Relaxed structures from a DFT study of the aqueous equilibrium [WO2(H3SiO4)(OH)(H2O)2] ⇌ [WO3(H3SiO4)]⁻ + 2 H2O + H⁺; ligand, in any protonation state: silicate

They can include metastable forms and fragments. Learned potentials proposed many of the starting structures.

A dissolved species (8 H, 9 O, 1 Si and 1 W atoms, singlet), relaxed in B3LYP-D4 in a continuum of water:
19
pbc="F F F"
W 0.473 1.455 1.039
O -0.76 1.015 -0.403
Si -1.357 -0.17 -1.322
O -0.02 -0.837 -2.028
O -2.207 -1.299 -0.497
O -2.366 0.513 -2.404
O -0.699 1.699 2.299
O 0.935 3.052 0.552
O 2.048 1.069 2.093
O 0.098 -0.888 1.426
O 1.835 0.413 -0.509
H -1.746 -1.682 0.269
H -0.05 -1.724 -2.416
H -2.877 -0.049 -3.006
H -0.175 -1.084 2.338
H 2.063 0.259 2.626
H 1.378 -0.174 -1.159
H 0.846 -1.481 1.243
H 2.581 -0.087 -0.141

A dissolved species (6 H, 8 O, 1 Si and 1 W atoms, singlet), relaxed in B3LYP-D4 in a continuum of water:
16
pbc="F F F"
W 1.246 0.947 1.246
O -1.839 0.641 -2.101
Si -0.425 0.001 -1.601
O 0.61 0.061 -2.856
O -0.626 -1.509 -0.978
O 0.254 0.831 -0.386
O 2.596 -0.127 1.179
O 1.92 2.528 1.035
O 0.659 1.201 3.046
O -0.103 -0.959 1.637
H -2.613 0.596 -1.519
H 0.333 -0.264 -3.726
H -1.133 -2.19 -1.446
H 0.418 0.431 3.587
H -0.944 -0.781 2.091
H -0.352 -1.407 0.794

A dissolved species (8 H, 9 O, 1 Si and 1 W atoms, singlet), relaxed in B3LYP-D4 in a continuum of water:
19
pbc="F F F"
W 0.874 -1.726 -0.18
O -0.721 -0.74 -0.728
Si -1.561 0.625 -0.629
O -0.571 1.798 -1.225
O -2.928 0.446 -1.495
O -1.849 0.865 0.974
O 1.771 0.357 -0.822
O 2.609 -1.765 0.662
O 0.085 -3.045 0.624
O 0.491 -0.416 1.749
O 1.348 -2.379 -1.715
H -0.783 2.74 -1.14
H -3.607 1.139 -1.495
H -2.203 1.702 1.311
H 1.125 1.076 -1.003
H 2.43 0.722 -0.211
H 2.66 -1.721 1.63
H 1.184 0.235 1.945
H -0.355 0.087 1.746

A dissolved species (8 H, 9 O, 1 Si and 1 W atoms, singlet), relaxed in B3LYP-D4 in a continuum of water:
19
pbc="F F F"
W -0.268 -0.651 1.811
O -1.243 -0.055 0.226
Si -1.155 0.463 -1.292
O -2.67 0.7 -1.842
O -0.274 1.854 -1.249
O -0.35 -0.709 -2.119
O 0.933 1.272 1.184
O 1.396 -0.901 2.754
O -0.964 -2.234 1.948
O 1.12 -1.496 0.094
O -1.087 0.283 3.021
H -0.115 -0.609 -3.054
H -2.823 1.168 -2.677
H 0.135 2.222 -2.048
H 0.694 1.678 0.321
H 1.981 -1.626 2.484
H 1.898 1.168 1.184
H 2.02 -1.132 0.076
H 0.773 -1.396 -0.822

A dissolved species (8 H, 9 O, 1 Si and 1 W atoms, singlet), relaxed in B3LYP-D4 in a continuum of water:
19
pbc="F F F"
W 1.395 0.126 -0.755
O -1.925 1.313 0.556
Si -0.843 0.837 1.686
O 0.574 0.573 0.924
O -0.536 1.973 2.82
O -1.399 -0.472 2.497
O 2.291 -1.377 0.016
O 2.71 1.225 -0.773
O 1.583 -0.503 -2.553
O -0.124 1.199 -1.443
O -0.391 -1.503 -0.725
H -1.185 2.129 3.522
H -1.759 -1.21 1.981
H 1.854 -2.213 0.244
H 0.888 -1.028 -2.983
H -0.287 1.153 -2.397
H -1.497 1.391 -0.333
H -0.178 -2.394 -1.048
H -1.169 -1.22 -1.235

A dissolved species (8 H, 9 O, 1 Si and 1 W atoms, singlet), relaxed in B3LYP-D4 in a continuum of water:
19
pbc="F F F"
W -1.486 -0.832 1.056
O -0.391 -0.341 -1.083
Si 1.231 -0.118 -1.361
O 1.592 0.06 -2.931
O 2.001 -1.457 -0.868
O 1.558 1.222 -0.468
O -2.694 0.414 0.205
O -0.32 1.136 1.529
O -2.082 -0.856 2.682
O -2.112 -2.276 0.328
O 0.354 -1.437 1.327
H 1.478 0.916 -3.37
H 1.639 -1.773 -0.01
H 0.851 -1.005 2.04
H 2.47 1.531 -0.352
H -2.618 1.372 0.331
H 0.396 1.367 0.89
H -1.041 0.13 -1.631
H -0.826 1.948 1.688

A dissolved species (6 H, 8 O, 1 Si and 1 W atoms, singlet), relaxed in B3LYP-D4 in a continuum of water:
16
pbc="F F F"
W 1.592 0.09 0.384
O -2.873 -0.025 0.881
Si -1.704 -0.759 0.006
O -0.207 -0.518 0.613
O -1.71 -0.196 -1.529
O -1.971 -2.364 0.131
O 2.992 1.252 -0.188
O 0.965 0.251 -1.469
O 1.546 0.884 2.106
O 2.492 -1.349 0.582
H -2.862 -2.713 -0.021
H -0.799 0.032 -1.83
H 1.118 1.741 2.275
H -2.994 0.932 0.792
H 1.585 0.64 -2.106
H 2.827 2.103 -0.627

A dissolved species with 12 outer waters (32 H, 21 O, 1 Si and 1 W atoms, singlet), relaxed in B3LYP-D4 in a continuum of water:
55
pbc="F F F"
W -0.111 1.126 1.07
O -1.357 0.873 -0.413
Si -1.587 0.222 -1.873
O -0.48 1.013 -2.821
O -1.242 -1.388 -1.787
O -3.051 0.442 -2.51
O -1.142 0.564 2.36
O -0.195 2.856 1.156
O 1.601 0.939 1.91
O 0.334 -1.124 0.493
O 1.347 1.216 -0.758
H -0.607 -1.569 -1.055
H -0.347 0.745 -3.743
H -3.827 -0.131 -2.241
H 0.028 -1.862 1.092
H 1.887 0.1 2.372
H 0.915 1.161 -1.638
H 1.289 -1.266 0.301
H 2.021 0.479 -0.724
O -3.087 -3.736 1.225
H -3.179 -3.618 0.248
H -3.353 -4.652 1.398
O 2.934 -0.885 -0.383
H 3.734 -0.511 0.078
H 3.264 -1.374 -1.151
O 4.978 0.319 0.898
H 5.767 0.459 0.352
H 4.611 1.224 1.065
O -0.57 -3.163 1.97
H -1.49 -3.426 1.689
H -0.028 -3.964 1.901
O -0.175 3.854 -2.409
H -0.238 2.901 -2.616
H 0.649 3.94 -1.889
O -2.509 4.219 -0.956
H -1.669 4.116 -1.462
H -3.129 4.609 -1.589
O 2.355 3.774 -0.9
H 2.083 2.829 -0.864
H 3.021 3.817 -1.603
O 3.669 2.661 1.504
H 3.388 3.187 0.73
H 2.879 2.1 1.704
O -3.271 -3.205 -1.46
H -3.22 -3.94 -2.09
H -2.494 -2.627 -1.652
O -0.286 -1.479 4.128
H -0.621 -0.687 3.658
H -0.457 -2.198 3.478
O -5.056 -1.15 -1.792
H -5.683 -1.298 -2.516
H -4.551 -1.995 -1.705
O 2.32 -1.182 3.329
H 1.418 -1.356 3.704
H 2.52 -1.957 2.783

A dissolved species with 12 outer waters (32 H, 21 O, 1 Si and 1 W atoms, singlet), relaxed in B3LYP-D4 in a continuum of water:
55
pbc="F F F"
W -0.085 1.871 0.726
O -0.964 0.682 -0.518
Si -0.933 -0.761 -1.277
O 0.648 -1.045 -1.672
O -1.485 -1.927 -0.288
O -1.858 -0.766 -2.613
O -1.266 1.911 2.008
O -0.395 3.364 -0.124
O 1.482 2.474 1.719
O 0.596 -0.115 1.6
O 1.631 1.308 -0.723
H -1.853 -1.688 0.622
H 0.894 -1.224 -2.63
H -1.525 -0.341 -3.447
H 0.229 -0.474 2.448
H 2.298 1.938 1.658
H 1.442 0.455 -1.185
H 1.296 -0.72 1.26
H 2.502 1.187 -0.266
O 3.666 0.774 0.933
H 3.497 -0.188 0.828
H 4.604 0.913 0.733
O -2.578 -1.449 2.032
H -1.917 -1.383 2.755
H -3.058 -2.3 2.16
O 2.45 -1.674 0.368
H 2.532 -2.607 0.614
H 1.908 -1.651 -0.452
O -1.004 1.533 4.749
H -1.282 1.725 3.828
H -0.129 1.986 4.8
O -0.842 0.271 -4.883
H -0.618 1.243 -4.854
H -1.375 0.141 -5.682
O -3.173 -4.047 -0.694
H -2.659 -4.837 -0.921
H -2.515 -3.313 -0.66
O 1.399 2.881 4.458
H 1.436 2.758 3.479
H 2.192 2.436 4.793
O -0.549 -0.97 3.866
H -0.095 -1.569 4.477
H -0.683 -0.109 4.348
O -3.95 -3.852 1.952
H -3.555 -4.573 2.466
H -3.688 -4.031 1.015
O -0.242 2.883 -4.741
H 0.274 3.101 -3.92
H 0.316 3.179 -5.476
O 1.197 -1.42 -4.223
H 0.534 -0.794 -4.607
H 2.064 -1.067 -4.477
O 1.137 3.49 -2.479
H 1.557 2.689 -2.11
H 0.492 3.7 -1.772

A dissolved species with 12 outer waters (32 H, 21 O, 1 Si and 1 W atoms, singlet), relaxed in B3LYP-D4 in a continuum of water:
55
pbc="F F F"
W 0.711 0.973 -1.525
O -2.656 1.05 1.04
Si -1.112 0.616 1.376
O -0.054 1.097 0.26
O -0.681 1.276 2.793
O -1.018 -1.044 1.378
O 1.884 -0.406 -0.892
O 1.819 2.287 -1.475
O 0.998 0.193 -3.294
O -0.776 1.819 -2.289
O -0.878 -0.96 -1.459
H -1.287 1.229 3.592
H -1.754 -1.536 1.774
H 1.697 -1.374 -0.983
H 1.636 -0.562 -3.354
H -1.599 1.497 -2.776
H -3.086 0.618 0.254
H -0.77 -1.457 -0.625
H -0.678 -1.583 -2.177
O -4.449 1.55 3.1
H -5.129 0.859 3.098
H -3.89 1.362 2.311
O 1.535 -3.107 -1.007
H 1.435 -3.143 -0.023
H 0.671 -3.383 -1.352
O 2.946 3.421 1.546
H 2.607 2.744 2.191
H 3.376 4.096 2.092
O -3.545 -0.242 -1.172
H -4.172 -0.966 -1.02
H -2.676 -0.671 -1.344
O 1.166 -2.742 1.678
H 0.374 -2.159 1.641
H 0.973 -3.414 2.348
O 4.77 1.988 0.023
H 5.464 1.709 0.637
H 4.142 2.509 0.579
O -2.362 1.228 4.828
H -3.209 1.301 4.318
H -2.402 0.365 5.269
O 2.651 -1.999 -3.474
H 2.39 -2.554 -4.225
H 2.413 -2.519 -2.682
O -1.099 -0.739 -4.791
H -1.196 -1.671 -4.544
H -0.333 -0.413 -4.254
O 2.083 1.446 3.195
H 1.105 1.402 3.125
H 2.405 0.672 2.668
O -2.876 0.981 -3.616
H -2.379 0.27 -4.091
H -3.353 0.526 -2.892
O 2.997 -0.622 1.645
H 2.707 -0.396 0.733
H 2.465 -1.423 1.84

A dissolved species with 12 outer waters (32 H, 21 O, 1 Si and 1 W atoms, singlet), relaxed in B3LYP-D4 in a continuum of water:
55
pbc="F F F"
W 2.44 0.115 -0.354
O -0.748 1.449 0.854
Si 0.234 0.869 2.059
O 1.679 0.55 1.396
O 0.478 1.992 3.217
O -0.49 -0.407 2.774
O 2.964 -1.597 0.336
O 3.948 0.94 -0.214
O 2.65 -0.447 -2.177
O 1.246 1.54 -0.966
O 0.469 -1.005 -0.535
H -0.335 2.378 3.66
H -0.877 -1.15 2.236
H 2.319 -2.325 0.473
H 2.031 -1.104 -2.592
H 0.872 1.554 -1.881
H -0.2 1.645 0.047
H 0.501 -1.962 -0.303
H -0.094 -0.888 -1.336
O -1.655 -2.367 1.342
H -2.091 -1.766 0.69
H -2.377 -2.784 1.837
O 0.969 -2.257 -3.359
H 0.108 -1.797 -3.244
H 1.1 -2.332 -4.317
O -1.178 -0.627 -2.682
H -0.852 0.251 -2.986
H -1.861 -0.461 -1.995
O 0.74 -4.667 -1.988
H 0.801 -3.844 -2.529
H -0.09 -5.087 -2.262
O 0.162 1.65 -3.473
H 1.012 1.544 -3.972
H -0.185 2.524 -3.704
O 2.495 3.835 2.649
H 2.386 4.59 3.245
H 1.769 3.219 2.892
O -2.593 -0.33 -0.31
H -2.025 0.348 0.123
H -3.504 -0.027 -0.185
O -2.368 0.188 4.764
H -1.732 -0.104 4.073
H -3.231 -0.133 4.461
O 0.798 -3.482 0.468
H 0.698 -4.023 -0.354
H -0.099 -3.358 0.843
O 2.682 1.223 -4.378
H 2.826 0.668 -5.16
H 2.819 0.623 -3.608
O -2.723 3.253 1.628
H -3.582 2.851 1.426
H -2.058 2.63 1.258
O -1.825 2.866 4.24
H -2.264 3.061 3.378
H -2.159 1.974 4.494

A dissolved species (3 H, 7 O, 1 Si and 1 W atoms, charge -1, singlet), relaxed in B3LYP-D4 in a continuum of water:
12
pbc="F F F"
W -0.715 -1.776 -1.361
O 0.041 -0.241 -0.521
Si 0.422 0.826 0.636
O -0.209 2.243 0.108
O -0.138 0.389 2.107
O 2.034 0.899 0.892
O -1.878 -1.284 -2.59
O -1.539 -2.785 -0.177
O 0.552 -2.729 -2.133
H -0.089 3.034 0.655
H -1.096 0.317 2.237
H 2.616 1.108 0.146

A dissolved species (5 H, 8 O, 1 Si and 1 W atoms, charge -1, singlet), relaxed in B3LYP-D4 in a continuum of water:
15
pbc="F F F"
W -0.03 -1.748 -0.379
O 0.836 0.009 -0.249
Si 0.717 1.563 0.178
O -0.743 1.824 0.868
O 1.82 2.015 1.308
O 0.945 2.431 -1.2
O -1.331 -3.193 -0.125
O 1.207 -2.625 0.487
O -1.555 -0.637 0.357
O 0.19 -1.937 -2.102
H -1.287 0.993 0.794
H 2.742 2.126 1.032
H 1.015 3.395 -1.131
H -2.208 -3.082 -0.525
H -2.317 -1.134 0.688

A dissolved species (7 H, 9 O, 1 Si and 1 W atoms, charge -1, singlet), relaxed in B3LYP-D4 in a continuum of water:
18
pbc="F F F"
W -0.281 1.507 0.958
O 0.987 -0.017 0.923
Si 1.414 -1.163 -0.129
O 1.605 -0.55 -1.635
O 2.812 -1.836 0.387
O 0.169 -2.258 -0.106
O 0.877 2.807 0.998
O -0.29 1.255 -1.103
O -1.806 -0.437 0.667
O -0.756 1.294 2.636
O -1.959 2.461 0.587
H 0.069 -2.879 -0.843
H 3.19 -2.587 -0.095
H 0.941 0.188 -1.734
H -1.309 -1.221 0.345
H -2.061 2.741 -0.336
H -2.486 -0.271 -0.004
H -1.116 0.968 -1.516

A dissolved species (3 H, 7 O, 1 Si and 1 W atoms, charge -1, singlet), relaxed in B3LYP-D4 in a continuum of water:
12
pbc="F F F"
W 1.324 -0.719 -0.76
O -0.218 -0.718 0.649
Si -0.808 0.749 0.261
O 0.302 0.994 -0.927
O -0.713 1.76 1.544
O -2.306 0.797 -0.395
O 1.509 -2.504 -0.036
O 1.29 -1.156 -2.448
O 2.89 -0.046 -0.396
H -1.23 2.58 1.549
H -3.075 0.958 0.171
H 1.035 -2.693 0.789

A dissolved species (5 H, 8 O, 1 Si and 1 W atoms, charge -1, singlet), relaxed in B3LYP-D4 in a continuum of water:
15
pbc="F F F"
W 1.302 -1.179 0.307
O -0.578 -0.621 0.407
Si -1.707 0.463 0.002
O -2.665 0.902 1.262
O -0.964 1.787 -0.612
O -2.711 -0.269 -1.07
O 1.53 -1.358 2.03
O 3.193 -1.232 -0.211
O 0.992 -2.733 -0.429
O 1.407 0.636 -0.583
H -2.284 1.471 1.947
H -3.515 0.196 -1.343
H 3.755 -0.49 0.062
H 0.005 1.587 -0.735
H 2.239 0.841 -1.033

A dissolved species (7 H, 9 O, 1 Si and 1 W atoms, charge -1, singlet), relaxed in B3LYP-D4 in a continuum of water:
18
pbc="F F F"
W 1.701 -0.303 0.257
O 0.255 0.702 1.049
Si -1.337 1.066 0.788
O -2.236 0.595 2.098
O -1.758 0.365 -0.58
O -1.382 2.716 0.831
O 2.922 0.933 0.181
O 2.415 -1.41 -1.173
O 2.144 -1.279 1.628
O -0.183 -1.689 -0.118
O 0.628 0.62 -1.624
H -2.477 -0.342 2.146
H -2.252 3.14 0.791
H 2.179 -2.35 -1.198
H -0.109 -2.359 -0.816
H -0.938 -1.076 -0.39
H 0.795 0.098 -2.424
H -0.368 0.572 -1.446

A dissolved species (5 H, 8 O, 1 Si and 1 W atoms, charge -1, singlet), relaxed in B3LYP-D4 in a continuum of water:
15
pbc="F F F"
W 1.272 -1.137 0.233
O -0.615 -0.646 0.058
Si -1.712 0.532 -0.11
O -2.572 0.572 1.285
O -0.927 1.934 -0.429
O -2.809 0.235 -1.295
O 1.142 -1.993 1.749
O 3.227 -0.852 0.284
O 1.301 -2.31 -1.061
O 1.438 0.873 0.079
H -3.353 1.143 1.335
H -2.523 0.332 -2.216
H 3.731 -1.681 0.311
H 0.048 1.806 -0.281
H 2.352 1.192 0.058

A dissolved species (5 H, 8 O, 1 Si and 1 W atoms, charge -1, singlet), relaxed in B3LYP-D4 in a continuum of water:
15
pbc="F F F"
W 0.02 -0.28 -1.786
O -1.022 1.484 1.98
Si -0.769 -0.046 1.444
O 0.169 0.101 0.126
O -2.157 -0.821 1.054
O -0.088 -0.961 2.621
O -1.613 -0.961 -1.701
O 2.194 0.809 -1.423
O 1.009 -1.581 -2.452
O -0.118 1.052 -2.937
H -2.253 -0.98 0.088
H 0.654 -0.59 3.122
H 2.721 0.376 -0.732
H 2.752 0.784 -2.217
H -1.5 1.615 2.813

A dissolved species (5 H, 8 O, 1 Si and 1 W atoms, charge -1, singlet), relaxed in B3LYP-D4 in a continuum of water:
15
pbc="F F F"
W 0.982 0.934 -0.738
O -0.387 1.343 0.649
Si -1.493 0.171 0.272
O -0.679 -0.389 -1.008
O -1.746 -0.872 1.515
O -2.972 0.752 -0.12
O 0.646 2.201 -1.884
O 2.392 1.49 0.141
O 1.853 -0.383 -1.865
O 1.272 -0.986 0.946
H -0.934 -1.264 1.876
H -3.676 0.742 0.546
H 1.264 -1.041 -2.266
H 1.388 -1.832 0.483
H 2.09 -0.865 1.454

A dissolved species (3 H, 7 O, 1 Si and 1 W atoms, charge -1, singlet), relaxed in B3LYP-D4 in a continuum of water:
12
pbc="F F F"
W 0.943 1.293 -1.727
O 0.152 0.023 -0.545
Si -0.511 -0.617 0.787
O 0.343 -1.991 1.042
O -2.113 -0.886 0.612
O -0.476 0.409 2.058
O 2.622 0.863 -2.048
O 0.066 1.325 -3.255
O 0.901 2.903 -1.017
H 0.383 0.726 2.377
H -2.411 -1.497 -0.079
H 0.103 -2.551 1.796

A dissolved species (5 H, 8 O, 1 Si and 1 W atoms, charge -1, singlet), relaxed in B3LYP-D4 in a continuum of water:
15
pbc="F F F"
W -0.422 1.143 -1.113
O -0.667 -0.341 0.173
Si 0.032 -0.926 1.504
O 0.721 -2.36 1.09
O 1.13 0.153 2.073
O -1.016 -1.147 2.748
O -0.062 2.171 -2.738
O -0.098 -0.424 -2.3
O -1.983 1.881 -0.861
O 0.813 1.899 -0.112
H 1.272 0.911 1.466
H -1.624 -1.9 2.707
H 1.122 -2.898 1.788
H 0.786 2.036 -3.188
H -0.004 -0.197 -3.237

A dissolved species (3 H, 7 O, 1 Si and 1 W atoms, charge -1, singlet), relaxed in B3LYP-D4 in a continuum of water:
12
pbc="F F F"
W 1.475 0.215 -1.798
O 0.283 0.451 -0.327
Si -0.769 0.052 0.839
O -0.132 -1.07 1.847
O -2.156 -0.583 0.253
O -1.141 1.459 1.58
O 0.576 0.161 -3.312
O 2.617 1.556 -1.864
O 2.377 -1.287 -1.629
H -1.746 1.442 2.336
H -2.141 -1.471 -0.134
H 0.756 -0.927 2.209

A dissolved species (3 H, 7 O, 1 Si and 1 W atoms, charge -1, singlet), relaxed in B3LYP-D4 in a continuum of water:
12
pbc="F F F"
W 0.732 -1.003 -1.97
O 0.069 0.172 -0.619
Si -0.354 0.656 0.868
O -1.497 1.799 0.638
O 0.88 1.347 1.686
O -0.863 -0.61 1.774
O 2.456 -0.736 -2.221
O -0.115 -0.712 -3.488
O 0.487 -2.68 -1.496
H 1.598 0.787 2.017
H -1.898 2.218 1.415
H -1.496 -1.238 1.395

A dissolved species (5 H, 8 O, 1 Si and 1 W atoms, charge -1, singlet), relaxed in B3LYP-D4 in a continuum of water:
15
pbc="F F F"
W 1.527 -1.032 0.594
O 0.344 0.116 -0.546
Si -1.084 0.853 -0.661
O -1.019 2.281 -1.474
O -1.67 1.124 0.849
O -2.072 -0.107 -1.558
O 1.696 -2.542 1.462
O 1.821 -1.939 -1.121
O 2.991 -0.132 0.869
O 0.273 -0.318 1.975
H -0.615 3.038 -1.022
H -2.95 0.227 -1.791
H 1.585 -1.402 -1.893
H -1.107 0.64 1.507
H 0.28 -0.806 2.812

A dissolved species (3 H, 7 O, 1 Si and 1 W atoms, charge -1, singlet), relaxed in B3LYP-D4 in a continuum of water:
12
pbc="F F F"
W -0.87 1.246 -0.723
O -0.943 0.226 1
Si 0.329 -0.786 0.751
O 0.65 -0.186 -0.728
O -0.195 -2.334 0.828
O 1.613 -0.576 1.743
O -2.566 1.13 -1.108
O -0.233 1.431 -2.542
O -0.554 2.834 -0.079
H 0.443 -3.043 0.999
H 1.656 -1.069 2.577
H 0.671 1.127 -2.719

A dissolved species (3 H, 7 O, 1 Si and 1 W atoms, charge -1, singlet), relaxed in B3LYP-D4 in a continuum of water:
12
pbc="F F F"
W 0.711 -1.06 -1.951
O 0.482 0.06 -0.424
Si -0.223 0.654 0.91
O -1.292 1.845 0.585
O 0.995 1.304 1.783
O -1.053 -0.511 1.707
O 2.394 -1.57 -2.078
O 0.27 -0.19 -3.418
O -0.305 -2.492 -1.82
H 0.789 1.704 2.641
H -2.146 1.618 0.186
H -0.622 -1.362 1.881

A dissolved species (7 H, 9 O, 1 Si and 1 W atoms, charge -1, singlet), relaxed in B3LYP-D4 in a continuum of water:
18
pbc="F F F"
W -1.573 0.444 0.152
O -0.148 -0.433 1.233
Si 1.146 -1.327 0.868
O 0.803 -2.245 -0.455
O 2.49 -0.414 0.59
O 1.499 -2.276 2.156
O -1.011 2.126 1.049
O 0.572 1.053 -1.133
O -2.957 0.044 1.125
O -1.483 -0.845 -1.066
O -2.362 1.697 -1.161
H 2.34 -2.756 2.173
H 2.348 0.252 -0.106
H -0.021 -1.942 -0.903
H -0.258 2.663 0.766
H -2.62 1.274 -1.994
H 0.516 0.681 -2.028
H 0.718 2.003 -1.266

A dissolved species (5 H, 8 O, 1 Si and 1 W atoms, charge -1, singlet), relaxed in B3LYP-D4 in a continuum of water:
15
pbc="F F F"
W 0.904 0.843 -0.877
O -0.337 1.383 0.607
Si -1.521 0.259 0.374
O -0.812 -0.433 -0.906
O -1.779 -0.681 1.697
O -2.99 0.887 0.013
O 0.503 2.022 -2.089
O 2.33 1.497 -0.087
O 1.673 -0.475 -2.076
O 1.369 -0.963 0.762
H -0.995 -1.085 2.101
H -3.648 0.974 0.717
H 1.859 -1.364 -1.738
H 1.141 -1.864 0.481
H 2.304 -1 1.021

A dissolved species with 12 outer waters (27 H, 19 O, 1 Si and 1 W atoms, charge -1, singlet), relaxed in B3LYP-D4 in a continuum of water:
48
pbc="F F F"
W -0.067 -1.61 -2.083
O 0.609 0.044 -1.364
Si 0.945 1.213 -0.296
O 0.212 2.617 -0.706
O 0.499 0.751 1.218
O 2.561 1.424 -0.324
O -1.446 -0.949 -2.979
O -0.838 -2.789 -1.005
O 0.899 -2.4 -3.327
H -0.777 2.708 -0.531
H -0.476 0.742 1.432
H 2.976 2.201 0.149
O -3.823 -0.698 -1.653
H -2.961 -0.826 -2.123
H -3.648 -0.978 -0.738
O -2.134 0.647 1.621
H -2.455 0.698 2.534
H -2.358 -0.272 1.3
O 1.842 -2.338 -0.708
H 1.636 -2.211 0.25
H 2.664 -1.809 -0.879
O 3.588 3.584 0.832
H 3.585 3.537 1.8
H 2.853 4.207 0.597
O -2.618 -1.882 0.852
H -1.989 -2.187 0.151
H -2.248 -2.285 1.673
O -2.338 2.799 -0.098
H -2.396 2.057 0.546
H -2.975 2.556 -0.816
O 1.446 5.002 -0.083
H 0.939 4.187 -0.317
H 0.904 5.453 0.582
O 1.147 -1.814 1.908
H 1.905 -1.827 2.512
H 0.956 -0.856 1.746
O 2.22 -5.033 -1.228
H 2.103 -4.076 -1.022
H 2.757 -5.376 -0.499
O -1.173 -2.898 2.984
H -1.339 -2.468 3.836
H -0.319 -2.516 2.666
O -4.106 1.982 -2.031
H -4.072 1.004 -1.869
H -5.017 2.242 -1.826
O 3.989 -0.743 -1.198
H 4.748 -0.907 -0.618
H 3.587 0.096 -0.868

A dissolved species with 12 outer waters (27 H, 19 O, 1 Si and 1 W atoms, charge -1, singlet), relaxed in B3LYP-D4 in a continuum of water:
48
pbc="F F F"
W 0.301 -1.188 -1.454
O 1.278 -0.308 -0.115
Si 1.977 0.749 0.928
O 1.936 2.25 0.277
O 1.166 0.712 2.344
O 3.511 0.321 1.212
O -1.158 -0.269 -1.857
O -0.179 -2.797 -0.892
O 1.277 -1.372 -2.906
H 1.085 2.777 0.384
H 0.259 0.288 2.362
H 4.104 0.055 0.45
O -1.66 -2.753 1.475
H -2.579 -2.817 1.115
H -1.092 -2.817 0.674
O 3.625 0.176 -3.021
H 2.824 -0.39 -3.024
H 3.286 1.082 -2.822
O 0.201 3.117 3.409
H 0.909 3.671 3.771
H 0.644 2.284 3.134
O -4.167 -2.837 0.362
H -4.359 -3.7 -0.034
H -4.058 -2.217 -0.408
O -0.324 3.555 0.695
H -0.979 2.837 0.509
H -0.238 3.557 1.675
O 2.638 2.654 -2.35
H 3.306 3.355 -2.379
H 2.415 2.551 -1.394
O 1.405 -5.063 -1.089
H 0.932 -5.753 -0.601
H 0.831 -4.267 -1.011
O 5.04 -0.446 -0.812
H 5.865 0.059 -0.864
H 4.544 -0.224 -1.648
O -3.851 -1.034 -1.648
H -4.235 -0.231 -1.225
H -2.898 -0.817 -1.746
O -1.298 -0.257 2.333
H -1.764 -0.161 3.178
H -1.442 -1.206 2.041
O -2 1.417 0.259
H -1.802 0.835 1.032
H -1.686 0.898 -0.513
O -4.678 1.274 -0.302
H -3.741 1.394 -0.005
H -5.171 1.053 0.503

A dissolved species with 12 outer waters (29 H, 20 O, 1 Si and 1 W atoms, charge -1, singlet), relaxed in B3LYP-D4 in a continuum of water:
51
pbc="F F F"
W 2.297 -0.407 0.684
O 1.065 0.48 -0.653
Si -0.422 1.009 -0.921
O -0.451 2.58 -1.386
O -1.304 0.793 0.463
O -1.129 0.14 -2.127
O 2.789 -1.673 1.787
O 2.644 -1.564 -0.845
O 3.566 0.791 0.779
O 0.865 0.175 1.915
H 0.128 3.201 -0.856
H -2.014 0.484 -2.443
H 2.131 -1.39 -1.674
H -0.686 0.5 1.182
H 0.635 -0.487 2.619
O 0.04 -1.841 3.492
H -0.809 -1.649 3.918
H -0.186 -2.367 2.68
O 1.699 -4.123 -0.327
H 1.139 -4.233 -1.126
H 2.134 -3.251 -0.476
O 1.094 -1.473 -3.14
H 0.741 -2.386 -3.045
H 0.325 -0.904 -2.944
O -3.071 3.505 -1.199
H -3.142 3.42 -0.228
H -2.114 3.337 -1.352
O 0.401 2.891 2.481
H -0.566 2.961 2.349
H 0.601 1.937 2.345
O -1.814 -2.39 -1.119
H -2.778 -2.485 -1.142
H -1.627 -1.498 -1.491
O -3.513 1.218 -2.709
H -3.513 2.027 -2.14
H -4.228 0.663 -2.361
O -0.449 -3.234 1.209
H 0.359 -3.574 0.756
H -0.98 -2.846 0.481
O 5.481 0.703 2.805
H 5.769 1.621 2.917
H 4.811 0.744 2.087
O -2.414 2.991 1.613
H -2.117 2.14 1.207
H -3.08 2.742 2.271
O -0.052 -3.953 -2.509
H -0.814 -3.51 -2.062
H -0.434 -4.588 -3.133
O 1.15 4.068 0.141
H 0.91 5.006 0.19
H 0.934 3.696 1.037

A dissolved species with 12 outer waters (29 H, 20 O, 1 Si and 1 W atoms, charge -1, singlet), relaxed in B3LYP-D4 in a continuum of water:
51
pbc="F F F"
W 0.615 -1.18 -0.908
O -1.184 -0.389 -1.235
Si -2.262 0.588 -0.517
O -1.741 2.149 -0.573
O -2.436 0.095 1.046
O -3.722 0.522 -1.233
O 1.486 -2.702 -0.709
O 0.625 -1.329 -2.823
O 1.753 0.106 -0.584
O -0.244 -1.387 0.893
H -1.141 2.473 0.161
H -3.88 1.074 -2.045
H 0.094 -0.684 -3.364
H -1.669 -0.499 1.266
H 0.381 -1.553 1.637
O 1.763 1.228 1.987
H 2.708 1.474 2.131
H 1.752 0.858 1.079
O -2.419 2.003 3.046
H -2.496 1.268 2.393
H -2.192 1.573 3.884
O 1.569 -1.322 2.984
H 1.277 -1.391 3.904
H 1.652 -0.355 2.788
O -0.189 -4.991 -0.607
H -0.932 -4.551 -0.139
H 0.469 -4.27 -0.692
O 4.415 -0.448 0.264
H 4.173 -1.294 0.712
H 3.568 -0.181 -0.15
O 4.502 1.552 2.136
H 4.572 0.799 1.494
H 4.871 1.213 2.965
O -4.014 2.031 -3.462
H -3.12 2.444 -3.487
H -4.631 2.768 -3.336
O 3.352 -2.763 1.404
H 2.742 -2.871 0.644
H 2.79 -2.32 2.077
O -1.376 2.795 -3.186
H -1.378 2.708 -2.201
H -0.93 3.63 -3.392
O -0.324 3.004 1.518
H -1 2.737 2.184
H 0.458 2.438 1.717
O -0.759 0.388 -4.387
H -0.266 0.567 -5.202
H -0.918 1.274 -3.982
O -2.09 -3.454 0.802
H -1.456 -2.699 0.853
H -2.815 -3.126 0.248
